Relaxed surfaces of Ti2VPd (P42/mmc)

Miller indices refer to the conventional cell with roughly a = 5.0 Å, c = 4.9 Å. A slab's termination, or an adsorbate's site, needn't be the most stable one. Unless it was free, the lattice is the bulk crystal's, which may come from another functional.

A (100) slab (4 Pd, 8 Ti and 4 V atoms, net moment 0.1 μB), relaxed in r2SCAN with the first 11 atoms held:
16
Lattice="4.9401 0 0 0 4.9841 0 0 0 23.4027" pbc="T T F"
Pd 2.463 0 6.165
Ti 4.931 1.179 6.223
Ti 4.931 3.805 6.223
Ti 2.456 2.492 7.219
V 1.235 0 8.592
V 3.705 0 8.592
Pd 0 2.492 8.592
Ti 2.47 2.492 9.819
Pd 2.47 0 11.084
Ti 0 1.227 11.084
Ti 0 3.758 11.084
Ti 2.481 2.492 12.424
V 1.264 0 13.531
V 3.639 0 13.548
Pd 0.02 2.492 13.641
Ti 2.533 2.492 14.817

A (100) slab (4 Pd, 8 Ti and 4 V atoms, net moment 0.2 μB), relaxed in r2SCAN with the first 9 atoms held:
16
Lattice="4.9401 0 0 0 4.9841 0 0 0 23.4027" pbc="T T F"
Ti 2.524 2.492 6.144
Pd 0.013 2.492 7.291
V 1.26 0 7.385
V 3.634 0 7.37
Ti 2.47 2.492 8.553
Pd 2.47 0 9.819
Ti 0 1.227 9.819
Ti 0 3.758 9.819
Ti 2.47 2.492 11.084
V 1.221 0 12.276
V 3.707 0 12.281
Pd 4.932 2.492 12.312
Ti 2.449 2.492 13.674
Pd 2.456 0 14.709
Ti 4.925 1.174 14.669
Ti 4.925 3.811 14.669

A (100) slab with F added as an adsorbate (1 F, 4 Pd, 8 Ti and 4 V atoms, net moment 1.8 μB), relaxed in r2SCAN with the first 9 atoms held:
17
Lattice="4.9401 0 0 0 4.9841 0 0 0 23.4027" pbc="T T F"
Ti 2.524 2.492 6.144
Pd 0.013 2.492 7.291
V 1.26 0 7.385
V 3.634 0 7.37
Ti 2.47 2.492 8.553
Pd 2.47 0 9.819
Ti 0 1.227 9.819
Ti 0 3.758 9.819
Ti 2.47 2.492 11.084
V 1.207 0.002 12.269
V 3.717 0.001 12.287
Pd 4.937 2.493 12.328
Ti 2.461 2.493 13.599
Pd 2.491 0.002 14.617
Ti 0.03 1.242 14.804
Ti 0.029 3.745 14.801
F 4.917 2.495 16.329
